Relaxed structures from a DFT study of Hf on Mo's site at the 1/2⟨111⟩ edge dislocation in Mo (Im-3m)

They can include metastable forms and reference structures, such as a clean host or a free molecule. Learned potentials proposed many of the starting structures, and made any amorphous part.

The defect in the dipole's cell (HfMo608), relaxed in PBEsol with the first 429 atoms held:
609
Lattice="39.4671 0 0 0.48 30.9928 -2.5555 0 0 7.6665" pbc="T T T"
Mo 0.737 15.525 -1.279
Mo 19.166 15.548 -1.276
Mo 3.352 15.666 -1.283
Mo 16.553 15.688 -1.271
Mo 5.978 15.79 -1.285
Mo 13.926 15.808 -1.269
Mo 8.623 15.868 -1.281
Mo 11.278 15.875 -1.274
Mo 0.596 20.058 -1.292
Mo 3.249 20.169 -1.292
Mo 16.651 20.191 -1.264
Mo 5.921 20.255 -1.288
Mo 8.605 20.305 -1.281
Mo 11.294 20.31 -1.274
Mo 13.979 20.27 -1.267
Mo 39.84 24.508 -1.276
Mo 3.116 24.606 -1.279
Mo 16.776 24.633 -1.279
Mo 5.853 24.684 -1.278
Mo 8.585 24.732 -1.278
Mo 11.314 24.739 -1.277
Mo 14.043 24.704 -1.277
Mo 36.798 28.696 -1.271
Mo 39.632 28.833 -1.274
Mo 19.711 28.874 -1.284
Mo 2.982 28.958 -1.275
Mo 16.897 29.002 -1.282
Mo 5.782 29.067 -1.276
Mo 8.563 29.141 -1.276
Mo 14.105 29.103 -1.283
Mo 11.332 29.156 -1.281
Mo 7.921 9.15 -0.061
Mo 0.536 0.027 -0.001
Mo 17.433 0.123 -0.001
Mo 3.369 0.162 -0.002
Mo 6.193 0.287 -0.003
Mo 14.602 0.259 -0.001
Mo 8.998 0.365 -0.001
Mo 11.792 0.355 -0.001
Mo 26 4.092 0.002
Mo 28.751 4.053 -0.001
Mo 31.499 4.063 -0.003
Mo 34.255 4.121 -0.004
Mo 23.237 4.174 0.003
Mo 37.024 4.211 -0.005
Mo 0.342 4.321 -0.009
Mo 20.457 4.281 0.006
Mo 3.151 4.448 -0.015
Mo 17.654 4.41 0.012
Mo 6.005 4.602 -0.018
Mo 14.806 4.567 0.015
Mo 11.882 4.737 0
Mo 8.942 4.756 -0.001
Mo 26.061 8.509 -0.007
Mo 28.769 8.474 -0.003
Mo 31.477 8.481 0.001
Mo 34.185 8.527 0.005
Mo 23.36 8.578 -0.009
Mo 36.887 8.604 0.007
Mo 20.668 8.673 -0.008
Mo 39.581 8.703 0.005
Mo 2.783 8.817 0
Mo 17.996 8.785 -0.003
Mo 15.368 8.926 0.015
Mo 5.402 8.957 -0.021
Mo 10.372 9.237 0.008
Mo 36.768 13.08 0.011
Mo 20.845 13.179 -0.012
Mo 39.395 13.207 0.009
Mo 2.541 13.349 0.006
Mo 18.233 13.32 -0.008
Mo 5.145 13.5 0.004
Mo 15.631 13.474 -0.004
Mo 7.76 13.626 0.002
Mo 13.021 13.609 -0.001
Mo 10.391 13.67 0
Mo 39.271 17.75 -0.011
Mo 2.426 17.883 -0.013
Mo 5.066 17.995 -0.012
Mo 15.719 17.981 0.014
Mo 7.724 18.072 -0.007
Mo 10.396 18.096 0.002
Mo 13.065 18.064 0.01
Mo 39.064 22.264 -0.007
Mo 2.286 22.367 -0.008
Mo 15.813 22.448 0.007
Mo 4.986 22.452 -0.007
Mo 7.693 22.509 -0.004
Mo 10.401 22.529 0.001
Mo 13.109 22.507 0.004
Mo 38.8 26.642 0.008
Mo 2.124 26.756 0.004
Mo 4.898 26.854 0.002
Mo 7.657 26.924 0.001
Mo 10.407 26.95 0
Mo 13.156 26.926 -0.003
Mo 15.914 26.857 -0.004
Mo 35.763 30.797 -0.001
Mo 21.696 30.924 -0.001
Mo 38.594 30.931 -0.001
Mo 12.836 9.119 0.058
Mo 4.847 6.682 1.25
Mo 7.726 6.818 1.226
Mo 30.587 1.847 1.276
Mo 25.041 1.926 1.281
Mo 27.819 1.855 1.279
Mo 33.362 1.905 1.274
Mo 22.242 2.038 1.281
Mo 36.157 2.006 1.274
Mo 38.969 2.127 1.272
Mo 19.421 2.17 1.283
Mo 2.33 2.26 1.269
Mo 16.58 2.319 1.285
Mo 5.179 2.408 1.269
Mo 8.033 2.543 1.271
Mo 13.721 2.477 1.281
Mo 10.875 2.571 1.279
Mo 25.12 6.316 1.276
Mo 27.85 6.268 1.276
Mo 30.578 6.262 1.276
Mo 33.309 6.298 1.277
Mo 22.385 6.396 1.278
Mo 36.044 6.367 1.277
Mo 19.643 6.496 1.283
Mo 38.785 6.46 1.275
Mo 2.066 6.567 1.267
Mo 16.886 6.612 1.296
Mo 14.068 6.742 1.31
Mo 11.056 6.852 1.3
Mo 27.882 10.699 1.27
Mo 30.571 10.69 1.277
Mo 33.258 10.725 1.284
Mo 22.534 10.842 1.262
Mo 25.2 10.752 1.264
Mo 35.934 10.801 1.29
Mo 38.594 10.906 1.29
Mo 1.764 11.03 1.288
Mo 19.887 10.957 1.265
Mo 17.268 11.093 1.27
Mo 4.369 11.178 1.281
Mo 14.681 11.264 1.281
Mo 6.945 11.353 1.271
Mo 12.107 11.42 1.286
Mo 9.524 11.462 1.274
Mo 38.463 15.43 1.279
Mo 1.608 15.573 1.275
Mo 17.425 15.642 1.284
Mo 4.225 15.71 1.271
Mo 6.857 15.822 1.271
Mo 14.804 15.772 1.287
Mo 9.509 15.879 1.276
Mo 12.163 15.86 1.284
Mo 1.477 20.097 1.264
Mo 4.138 20.201 1.263
Mo 14.872 20.248 1.29
Mo 6.814 20.276 1.27
Mo 9.502 20.311 1.276
Mo 12.19 20.302 1.284
Mo 1.288 24.542 1.279
Mo 4.029 24.635 1.277
Mo 6.765 24.704 1.276
Mo 9.495 24.739 1.278
Mo 12.223 24.732 1.278
Mo 14.953 24.684 1.278
Mo 37.745 28.743 1.284
Mo 1.106 28.876 1.282
Mo 3.917 28.997 1.28
Mo 17.833 28.961 1.272
Mo 6.712 29.097 1.28
Mo 12.255 29.145 1.275
Mo 15.033 29.074 1.272
Mo 9.486 29.154 1.278
Mo 37.95 4.246 2.55
Mo 1.275 4.361 2.545
Mo 4.096 4.495 2.539
Mo 6.971 4.659 2.537
Mo 26.964 8.493 2.55
Mo 21.564 8.639 2.547
Mo 24.26 8.552 2.547
Mo 6.254 9.014 2.521
Mo 8.748 9.203 2.507
Mo 21.718 13.135 2.542
Mo 19.102 13.271 2.546
Mo 0.676 17.796 2.544
Mo 3.303 17.923 2.542
Mo 5.95 18.025 2.544
Mo 0.491 22.3 2.548
Mo 3.185 22.398 2.547
Mo 5.887 22.475 2.549
Mo 1.48 0.072 2.554
Mo 18.378 0.075 2.554
Mo 4.312 0.206 2.554
Mo 15.544 0.216 2.554
Mo 7.13 0.321 2.553
Mo 12.727 0.331 2.556
Mo 9.93 0.373 2.554
Mo 24.16 4.143 2.558
Mo 26.917 4.074 2.557
Mo 29.666 4.051 2.554
Mo 32.417 4.078 2.552
Mo 35.176 4.148 2.552
Mo 21.386 4.243 2.561
Mo 18.592 4.365 2.566
Mo 15.761 4.51 2.57
Mo 12.871 4.684 2.567
Mo 9.923 4.78 2.555
Mo 29.671 8.472 2.554
Mo 32.38 8.492 2.558
Mo 35.087 8.55 2.561
Mo 37.787 8.635 2.562
Mo 1.008 8.739 2.56
Mo 18.882 8.746 2.551
Mo 3.665 8.86 2.552
Mo 16.235 8.876 2.562
Mo 13.665 9.045 2.599
Mo 11.18 9.222 2.593
Mo 35.006 13.008 2.566
Mo 37.646 13.12 2.566
Mo 0.801 13.253 2.564
Mo 3.409 13.399 2.561
Mo 16.498 13.422 2.551
Mo 6.015 13.547 2.559
Mo 13.892 13.569 2.553
Mo 8.635 13.652 2.557
Mo 11.269 13.661 2.556
Mo 16.6 17.945 2.569
Mo 13.952 18.041 2.567
Mo 8.614 18.086 2.55
Mo 11.287 18.092 2.56
Mo 16.712 22.421 2.562
Mo 8.596 22.52 2.553
Mo 11.304 22.526 2.557
Mo 14.012 22.491 2.56
Mo 39.732 26.682 2.562
Mo 3.05 26.791 2.558
Mo 16.837 26.826 2.55
Mo 5.819 26.882 2.557
Mo 8.574 26.938 2.556
Mo 11.323 26.948 2.554
Mo 14.074 26.907 2.552
Mo 36.706 30.841 2.555
Mo 39.539 30.976 2.555
Mo 28.742 1.844 3.833
Mo 25.969 1.896 3.836
Mo 31.511 1.86 3.83
Mo 34.292 1.935 3.829
Mo 23.177 1.997 3.836
Mo 37.092 2.045 3.829
Mo 20.364 2.124 3.837
Mo 0.443 2.17 3.827
Mo 3.277 2.308 3.824
Mo 17.53 2.267 3.84
Mo 14.674 2.425 3.839
Mo 6.132 2.458 3.825
Mo 8.98 2.568 3.826
Mo 11.822 2.555 3.837
Mo 26.031 6.296 3.831
Mo 28.759 6.262 3.831
Mo 31.488 6.269 3.831
Mo 34.22 6.318 3.832
Mo 23.297 6.366 3.832
Mo 36.957 6.397 3.832
Mo 0.233 6.494 3.828
Mo 20.558 6.461 3.835
Mo 2.987 6.605 3.816
Mo 17.809 6.572 3.845
Mo 5.788 6.724 3.801
Mo 8.73 6.847 3.791
Mo 26.093 10.73 3.821
Mo 28.778 10.691 3.827
Mo 31.467 10.697 3.834
Mo 34.152 10.747 3.842
Mo 23.421 10.809 3.817
Mo 36.823 10.834 3.845
Mo 20.767 10.916 3.819
Mo 39.476 10.945 3.845
Mo 18.138 11.045 3.824
Mo 2.636 11.076 3.842
Mo 5.231 11.236 3.833
Mo 15.54 11.203 3.832
Mo 7.805 11.399 3.826
Mo 12.967 11.376 3.841
Mo 10.387 11.468 3.835
Mo 39.334 15.478 3.833
Mo 2.48 15.62 3.828
Mo 18.296 15.595 3.837
Mo 15.679 15.732 3.841
Mo 5.101 15.752 3.825
Mo 7.739 15.848 3.828
Mo 13.045 15.837 3.841
Mo 10.394 15.881 3.835
Mo 39.184 20.016 3.82
Mo 2.362 20.134 3.819
Mo 5.028 20.23 3.821
Mo 15.762 20.221 3.846
Mo 7.709 20.293 3.827
Mo 10.398 20.313 3.834
Mo 13.085 20.288 3.841
Mo 38.925 24.473 3.838
Mo 2.202 24.575 3.833
Mo 4.942 24.661 3.832
Mo 7.675 24.72 3.832
Mo 10.405 24.741 3.833
Mo 13.133 24.72 3.833
Mo 15.864 24.66 3.832
Mo 38.689 28.789 3.839
Mo 2.045 28.918 3.836
Mo 18.771 28.919 3.827
Mo 4.851 29.034 3.835
Mo 15.964 29.04 3.828
Mo 7.638 29.122 3.835
Mo 13.179 29.128 3.829
Mo 10.409 29.159 3.832
Mo 15.018 6.695 3.86
Mo 12.106 6.833 3.881
Mo 19.324 0.027 5.11
Mo 2.425 0.117 5.11
Mo 5.254 0.248 5.109
Mo 16.488 0.17 5.109
Mo 8.065 0.348 5.109
Mo 13.663 0.298 5.111
Mo 10.86 0.369 5.109
Mo 25.081 4.116 5.113
Mo 27.834 4.061 5.111
Mo 30.582 4.054 5.108
Mo 33.335 4.097 5.107
Mo 22.313 4.207 5.115
Mo 36.099 4.179 5.106
Mo 19.526 4.322 5.119
Mo 38.878 4.283 5.103
Mo 2.211 4.403 5.099
Mo 5.047 4.546 5.093
Mo 16.71 4.458 5.126
Mo 13.843 4.626 5.127
Mo 7.948 4.712 5.099
Mo 10.895 4.772 5.108
Mo 25.16 8.528 5.103
Mo 27.866 8.482 5.106
Mo 30.574 8.474 5.11
Mo 33.283 8.508 5.114
Mo 22.462 8.607 5.102
Mo 35.988 8.576 5.117
Mo 19.774 8.708 5.104
Mo 38.685 8.668 5.117
Mo 1.898 8.776 5.114
Mo 17.114 8.829 5.112
Mo 4.54 8.907 5.101
Mo 14.512 8.981 5.139
Mo 7.095 9.082 5.061
Mo 9.574 9.234 5.087
Mo 35.888 13.042 5.121
Mo 19.972 13.224 5.099
Mo 38.521 13.163 5.121
Mo 1.672 13.3 5.119
Mo 4.277 13.45 5.115
Mo 17.365 13.37 5.104
Mo 14.762 13.523 5.107
Mo 6.886 13.59 5.114
Mo 12.146 13.64 5.111
Mo 9.513 13.667 5.112
Mo 38.4 17.703 5.101
Mo 1.55 17.84 5.099
Mo 17.478 17.906 5.124
Mo 4.184 17.96 5.098
Mo 14.837 18.013 5.123
Mo 6.836 18.051 5.101
Mo 9.504 18.094 5.109
Mo 12.177 18.081 5.118
Mo 1.388 22.334 5.103
Mo 4.085 22.426 5.103
Mo 6.79 22.494 5.105
Mo 9.499 22.527 5.11
Mo 12.207 22.519 5.113
Mo 14.913 22.471 5.117
Mo 1.196 26.72 5.116
Mo 3.974 26.824 5.113
Mo 17.761 26.792 5.105
Mo 6.739 26.905 5.112
Mo 9.491 26.947 5.111
Mo 12.239 26.94 5.108
Mo 14.993 26.884 5.107
Mo 34.821 30.755 5.111
Mo 37.65 30.886 5.111
Mo 20.75 30.972 5.11
Mo 12.011 9.179 5.168
Mo 6.746 6.771 6.35
Mo 29.665 1.842 6.388
Mo 26.895 1.872 6.391
Mo 32.435 1.88 6.385
Mo 24.11 1.959 6.391
Mo 35.223 1.969 6.385
Mo 21.304 2.08 6.392
Mo 38.03 2.085 6.383
Mo 1.385 2.214 6.382
Mo 18.477 2.218 6.394
Mo 4.227 2.357 6.38
Mo 15.628 2.372 6.396
Mo 7.084 2.505 6.384
Mo 12.77 2.521 6.391
Mo 9.927 2.575 6.386
Mo 24.209 6.34 6.387
Mo 26.94 6.28 6.386
Mo 29.668 6.26 6.387
Mo 32.398 6.281 6.387
Mo 35.132 6.341 6.387
Mo 21.472 6.427 6.389
Mo 37.871 6.428 6.387
Mo 1.149 6.53 6.381
Mo 18.727 6.533 6.397
Mo 3.913 6.644 6.367
Mo 15.956 6.653 6.412
Mo 13.098 6.794 6.433
Mo 9.837 6.851 6.375
Mo 26.987 10.712 6.378
Mo 29.674 10.688 6.385
Mo 32.363 10.709 6.392
Mo 24.31 10.779 6.374
Mo 35.044 10.772 6.399
Mo 21.649 10.878 6.373
Mo 37.71 10.868 6.401
Mo 0.888 10.987 6.401
Mo 19.011 11 6.377
Mo 3.505 11.125 6.396
Mo 16.403 11.146 6.383
Mo 6.089 11.297 6.385
Mo 13.826 11.325 6.396
Mo 8.665 11.438 6.381
Mo 11.248 11.452 6.396
Mo 37.592 15.383 6.391
Mo 29.701 19.541 -1.285
Mo 27.122 19.626 -1.275
Mo 32.296 19.57 -1.27
Mo 34.865 19.743 -1.279
Mo 24.547 19.808 -1.271
Mo 37.448 19.92 -1.287
Mo 21.942 19.955 -1.268
Mo 19.308 20.081 -1.264
Mo 31.156 24.147 -1.274
Mo 25.027 24.317 -1.301
Mo 27.887 24.273 -1.266
Mo 22.256 24.426 -1.289
Mo 37.08 24.401 -1.262
Mo 19.512 24.535 -1.28
Mo 31.086 28.436 -1.278
Mo 28.238 28.466 -1.283
Mo 33.933 28.531 -1.275
Mo 25.378 28.596 -1.284
Mo 22.53 28.739 -1.286
Mo 34.258 24.264 -1.247
Mo 28.783 12.908 -0.007
Mo 31.457 12.913 0.003
Mo 26.12 12.963 -0.012
Mo 34.122 12.971 0.009
Mo 23.472 13.055 -0.015
Mo 28.814 17.339 0.002
Mo 31.441 17.339 0
Mo 26.192 17.45 -0.003
Mo 34.067 17.436 -0.003
Mo 23.584 17.585 0.003
Mo 36.67 17.594 -0.006
Mo 20.975 17.729 0.008
Mo 18.355 17.863 0.012
Mo 28.95 21.824 -0.027
Mo 31.378 21.768 0.029
Mo 26.443 21.982 -0.024
Mo 33.858 21.961 0.039
Mo 23.845 22.129 0.002
Mo 36.423 22.137 0.005
Mo 21.194 22.251 0.003
Mo 18.506 22.357 0.008
Mo 30.126 26.239 0.003
Mo 33.064 26.314 0.004
Mo 27.158 26.364 -0.014
Mo 24.286 26.506 -0.018
Mo 35.965 26.5 0.012
Mo 21.47 26.636 -0.011
Mo 18.684 26.755 -0.007
Mo 30.145 30.632 -0.002
Mo 27.343 30.681 -0.003
Mo 32.944 30.676 -0.001
Mo 24.519 30.795 -0.002
Mo 28.923 24.187 1.245
Mo 25.96 24.286 1.25
Mo 27.909 15.149 1.27
Mo 30.565 15.115 1.277
Mo 25.27 15.231 1.269
Mo 33.215 15.172 1.284
Mo 35.85 15.284 1.284
Mo 22.65 15.361 1.272
Mo 20.038 15.5 1.278
Mo 30.573 19.527 1.27
Mo 27.986 19.594 1.268
Mo 33.153 19.626 1.281
Mo 25.404 19.748 1.282
Mo 35.72 19.808 1.273
Mo 22.814 19.911 1.287
Mo 20.189 20.041 1.289
Mo 38.316 19.97 1.265
Mo 17.54 20.156 1.291
Mo 32.291 24.17 1.31
Mo 35.212 24.315 1.301
Mo 23.173 24.39 1.262
Mo 38.004 24.438 1.288
Mo 20.424 24.5 1.273
Mo 17.687 24.601 1.276
Mo 29.188 28.442 1.272
Mo 32.033 28.455 1.281
Mo 26.327 28.556 1.276
Mo 34.884 28.581 1.281
Mo 23.474 28.693 1.269
Mo 20.644 28.831 1.271
Mo 27.006 12.937 2.545
Mo 24.353 13.022 2.541
Mo 34.936 17.486 2.55
Mo 37.537 17.646 2.547
Mo 29.766 21.776 2.505
Mo 27.262 21.92 2.471
Mo 24.716 22.084 2.543
Mo 28.139 26.313 2.547
Mo 25.233 26.464 2.534
Mo 22.403 26.595 2.541
Mo 19.611 26.716 2.548
Mo 29.674 12.905 2.551
Mo 32.348 12.925 2.561
Mo 29.684 17.333 2.558
Mo 27.057 17.396 2.552
Mo 32.319 17.362 2.553
Mo 24.452 17.537 2.556
Mo 21.845 17.681 2.562
Mo 19.23 17.82 2.567
Mo 32.204 21.824 2.596
Mo 34.701 22.031 2.58
Mo 22.08 22.213 2.56
Mo 37.301 22.185 2.551
Mo 19.405 22.323 2.561
Mo 31.102 26.238 2.552
Mo 34.042 26.378 2.568
Mo 36.914 26.552 2.567
Mo 31.078 30.636 2.553
Mo 25.463 30.75 2.553
Mo 28.28 30.655 2.554
Mo 33.88 30.71 2.556
Mo 22.633 30.882 2.554
Mo 28.793 15.128 3.828
Mo 31.447 15.129 3.835
Mo 26.148 15.199 3.824
Mo 34.097 15.203 3.84
Mo 23.521 15.315 3.826
Mo 36.723 15.331 3.839
Mo 20.908 15.454 3.831
Mo 28.856 19.541 3.809
Mo 31.435 19.543 3.83
Mo 26.273 19.698 3.831
Mo 34.009 19.68 3.835
Mo 23.678 19.853 3.837
Mo 36.582 19.867 3.823
Mo 21.068 20 3.845
Mo 18.423 20.119 3.846
Mo 30.011 24.166 3.8
Mo 26.916 24.265 3.779
Mo 24.094 24.358 3.809
Mo 21.34 24.462 3.828
Mo 18.597 24.57 3.831
Mo 30.138 28.432 3.83
Mo 27.284 28.505 3.829
Mo 32.982 28.486 3.837
Mo 24.422 28.647 3.826
Mo 35.838 28.636 3.839
Mo 21.587 28.785 3.825
Mo 33.289 24.211 3.874
Mo 36.151 24.36 3.852
Hf 28.136 21.924 5.042
Mo 27.894 12.921 5.102
Mo 30.566 12.905 5.11
Mo 33.235 12.947 5.119
Mo 25.235 12.989 5.098
Mo 22.596 13.098 5.097
Mo 30.568 17.325 5.112
Mo 27.933 17.365 5.111
Mo 33.195 17.394 5.108
Mo 25.316 17.483 5.109
Mo 35.804 17.54 5.105
Mo 22.715 17.635 5.116
Mo 20.103 17.775 5.121
Mo 30.653 21.736 5.099
Mo 25.535 22.026 5.085
Mo 35.573 22.086 5.122
Mo 22.968 22.17 5.112
Mo 38.181 22.227 5.106
Mo 20.294 22.288 5.117
Mo 17.612 22.39 5.118
Mo 29.135 26.268 5.105
Mo 32.079 26.264 5.112
Mo 26.183 26.415 5.088
Mo 35.008 26.441 5.125
Mo 23.343 26.552 5.096
Mo 37.857 26.598 5.121
Mo 20.539 26.676 5.102
Mo 29.213 30.638 5.108
Mo 26.404 30.713 5.109
Mo 32.01 30.651 5.11
Mo 23.578 30.836 5.109
Mo 33.052 21.882 5.166
Mo 29.678 15.119 6.386
Mo 32.334 15.144 6.393
Mo 27.028 15.169 6.38
Mo 34.974 15.241 6.396
Mo 24.398 15.277 6.381
Mo 21.778 15.406 6.385
